Relaxed surfaces of P2S7 (P-1)

Miller indices refer to the conventional cell with roughly a = 6.2 Å, b = 6.6 Å, c = 11.5 Å, alpha = 82.6°, beta = 88.2°, gamma = 85.8°. A slab's termination, or an adsorbate's site, needn't be the most stable one. Unless it was free, the lattice is the bulk crystal's, which may come from another functional.

A (101) slab (8 P and 28 S atoms), relaxed in r2SCAN+rVV10:
36
Lattice="6.4973 0 0 0.876 12.5816 0 0 0 22.4425" pbc="T T F"
S 3.43 2.973 6.77
S 5.352 10.055 6.795
S 6.608 3.768 7.302
S 2.182 9.333 7.319
S 0.697 0.262 7.743
P 2.141 3.827 7.906
P 6.661 9.255 7.948
S 2.668 5.857 8.12
S 6.17 7.221 8.232
S 5.701 0.928 8.979
S 3.089 12.198 8.963
P 6.196 2.967 9.229
P 2.601 10.162 9.231
S 1.218 6.551 9.403
S 1.724 3.054 9.855
S 7.079 10.089 9.868
S 4.878 3.79 10.358
S 3.934 9.339 10.35
S 4.007 0.107 12.085
S 5.827 7.141 12.092
S 0.664 0.844 12.588
S 2.682 6.39 12.575
S 2.045 9.929 13.04
P 2.689 0.931 13.213
P 0.663 6.317 13.212
S 3.184 2.97 13.463
S 6.672 4.281 13.48
S 3.591 9.258 14.21
S 7.093 10.623 14.323
P 0.247 0.071 14.537
P 3.1 7.225 14.495
S 1.691 3.636 14.7
S 2.277 0.13 15.14
S 1.081 7.147 15.124
S 4.409 6.424 15.647
S 5.455 0.925 15.672

A (101) slab with CO added as an adsorbate (1 C, 1 O, 8 P and 28 S atoms), relaxed in r2SCAN+rVV10 with the first 20 atoms held:
38
Lattice="6.4973 0 0 0.876 12.5816 0 0 0 22.4425" pbc="T T F"
S 3.43 2.973 5.52
S 5.352 10.055 5.545
S 6.608 3.768 6.052
S 2.182 9.333 6.069
S 0.697 0.262 6.493
P 2.141 3.827 6.656
P 6.661 9.255 6.698
S 2.668 5.857 6.87
S 6.17 7.221 6.982
S 5.701 0.928 7.729
S 3.089 12.198 7.713
P 6.196 2.967 7.979
P 2.601 10.162 7.981
S 1.218 6.551 8.153
S 1.724 3.054 8.605
S 7.079 10.089 8.618
S 4.878 3.79 9.108
S 3.934 9.339 9.1
S 4.007 0.107 10.835
S 5.827 7.141 10.842
S 0.665 0.834 11.336
S 2.682 6.369 11.319
S 2.058 9.906 11.767
P 2.689 0.924 11.969
P 0.66 6.303 11.954
S 3.175 2.96 12.245
S 6.665 4.267 12.211
S 3.593 9.241 12.953
S 7.092 10.593 13.038
P 3.099 7.21 13.234
P 0.25 0.036 13.274
S 1.661 3.62 13.461
S 2.274 0.1 13.887
S 1.082 7.13 13.868
S 5.45 0.87 14.417
S 4.41 6.413 14.389
C 3.848 3.31 16
O 4.6 3.644 16.769

A (101) slab with CO added as an adsorbate (1 C, 1 O, 8 P and 28 S atoms), relaxed in r2SCAN+rVV10 with the first 20 atoms held:
38
Lattice="6.4973 0 0 0.876 12.5816 0 0 0 22.4425" pbc="T T F"
S 3.43 2.973 5.52
S 5.352 10.055 5.545
S 6.608 3.768 6.052
S 2.182 9.333 6.069
S 0.697 0.262 6.493
P 2.141 3.827 6.656
P 6.661 9.255 6.698
S 2.668 5.857 6.87
S 6.17 7.221 6.982
S 5.701 0.928 7.729
S 3.089 12.198 7.713
P 6.196 2.967 7.979
P 2.601 10.162 7.981
S 1.218 6.551 8.153
S 1.724 3.054 8.605
S 7.079 10.089 8.618
S 4.878 3.79 9.108
S 3.934 9.339 9.1
S 4.007 0.107 10.835
S 5.827 7.141 10.842
S 2.704 6.423 11.194
S 0.665 0.879 11.346
S 2 9.979 11.755
P 2.698 0.957 11.949
P 0.735 6.366 11.922
S 3.204 2.996 12.14
S 6.703 4.345 12.25
S 3.63 9.299 12.797
P 3.298 7.206 13.11
S 7.126 10.666 13.12
P 0.27 0.122 13.302
S 1.762 3.688 13.419
S 1.239 7.187 13.786
S 2.303 0.193 13.892
S 5.486 0.997 14.437
C 5.569 4.348 16.029
S 4.012 4.353 15.98
O 6.728 4.353 16.069

A (101) slab with H added as an adsorbate (1 H, 8 P and 28 S atoms, net moment 1 μB), relaxed in r2SCAN+rVV10 with the first 20 atoms held:
37
Lattice="6.4973 0 0 0.876 12.5816 0 0 0 22.4425" pbc="T T F"
S 3.43 2.973 5.52
S 5.352 10.055 5.545
S 6.608 3.768 6.052
S 2.182 9.333 6.069
S 0.697 0.262 6.493
P 2.141 3.827 6.656
P 6.661 9.255 6.698
S 2.668 5.857 6.87
S 6.17 7.221 6.982
S 5.701 0.928 7.729
S 3.089 12.198 7.713
P 6.196 2.967 7.979
P 2.601 10.162 7.981
S 1.218 6.551 8.153
S 1.724 3.054 8.605
S 7.079 10.089 8.618
S 4.878 3.79 9.108
S 3.934 9.339 9.1
S 4.007 0.107 10.835
S 5.827 7.141 10.842
H 4.204 11.55 10.539
S 0.691 0.911 10.898
S 2.683 6.341 11.289
P 2.399 0.934 11.864
P 0.663 6.261 11.923
S 1.944 9.818 11.869
S 6.684 4.209 12.095
S 3.194 2.87 12.216
S 3.542 9.171 12.997
P 3.098 7.121 13.233
S 7.007 10.385 13.212
S 1.638 3.538 13.376
P 0.888 12.485 13.448
S 2.14 0.043 13.755
S 1.082 6.997 13.868
S 4.413 6.289 14.355
S 5.425 0.559 14.91

A (101) slab (8 P and 28 S atoms), relaxed in HSE06+D4 with the first 20 atoms held:
36
Lattice="6.4973 0 0 0.876 12.5816 0 0 0 22.4425" pbc="T T F"
S 3.43 2.973 5.52
S 5.352 10.055 5.545
S 6.608 3.768 6.052
S 2.182 9.333 6.069
S 0.697 0.262 6.493
P 2.141 3.827 6.656
P 6.661 9.255 6.698
S 2.668 5.857 6.87
S 6.17 7.221 6.982
S 5.701 0.928 7.729
S 3.089 12.198 7.713
P 6.196 2.967 7.979
P 2.601 10.162 7.981
S 1.218 6.551 8.153
S 1.724 3.054 8.605
S 7.079 10.089 8.618
S 4.878 3.79 9.108
S 3.934 9.339 9.1
S 4.007 0.107 10.835
S 5.827 7.141 10.842
S 0.668 0.832 11.315
S 2.674 6.395 11.304
S 2.041 9.926 11.764
P 2.68 0.932 11.94
P 0.668 6.312 11.939
S 3.168 2.961 12.181
S 6.683 4.284 12.192
S 3.576 9.255 12.926
S 7.101 10.621 13.04
P 0.253 0.06 13.247
P 3.09 7.231 13.205
S 1.686 3.632 13.409
S 2.271 0.128 13.848
S 1.083 7.143 13.834
S 4.4 6.428 14.349
S 5.462 0.918 14.373
